Relaxed surfaces of SrC2 (C2/c)

Miller indices refer to the conventional cell with roughly a = 7.0 Å, b = 4.5 Å, c = 7.7 Å, beta = 107.2°. A slab's termination, or an adsorbate's site, needn't be the most stable one. Unless it was free, the lattice is the bulk crystal's, which may come from another functional.

A (10-1) slab (20 C and 10 Sr atoms), relaxed in r2SCAN+rVV10:
30
Lattice="4.4339 0 0 0 8.7479 0 0 0 27.4343" pbc="T T F"
C 3.787 3.823 7.744
C 2.864 8.197 7.744
Sr 0.768 1.222 7.898
Sr 1.449 5.596 7.898
C 2.845 3.025 7.964
C 3.806 7.399 7.964
C 0.643 1.359 10.627
C 1.574 5.733 10.627
Sr 3.009 3.158 10.765
Sr 3.642 7.531 10.765
C 1.573 0.581 10.94
C 0.644 4.955 10.94
C 2.862 3.256 13.555
C 3.789 7.63 13.555
Sr 1.429 0.68 13.717
Sr 0.787 5.054 13.717
C 3.789 2.479 13.88
C 2.862 6.853 13.88
C 1.573 0.78 16.495
C 0.644 5.154 16.495
Sr 3.642 2.577 16.669
Sr 3.009 6.951 16.669
C 0.643 0.002 16.807
C 1.574 4.376 16.807
Sr 0.768 0.138 19.536
C 3.806 2.71 19.47
Sr 1.449 4.512 19.536
C 2.845 7.084 19.47
C 2.864 1.911 19.69
C 3.787 6.285 19.69

A (111) slab (20 C and 10 Sr atoms), relaxed in r2SCAN+rVV10:
30
Lattice="4.1443 0 0 -0.4904 8.8371 0 0 0 29.015" pbc="T T F"
C 0.928 0.928 7.845
Sr 2.642 7.919 8.127
C 0.57 6.094 8.301
C 1.364 5.126 8.358
Sr 3.442 3.335 8.588
C 1.488 1.467 8.829
C 2.884 7.93 10.818
Sr 0.969 5.951 11.198
C 3.689 3.07 11.448
C 3.022 4.127 11.383
Sr 1.584 1.25 11.586
C 3.302 8.12 11.982
C 1.147 5.827 13.924
Sr 3.356 3.863 14.296
C 1.259 2.036 14.448
C 1.931 0.987 14.567
Sr 3.488 7.998 14.719
C 1.552 6.033 15.09
C 3.542 3.74 17.033
Sr 1.606 1.773 17.429
C -0.322 7.733 17.632
C 3.155 8.79 17.567
Sr 1.73 5.909 17.817
C -0.185 3.93 18.197
C 1.701 1.556 20.186
Sr 3.402 8.525 20.427
C 2.13 5.766 20.714
C 1.335 6.734 20.657
Sr 0.057 3.941 20.888
C 2.261 2.095 21.17
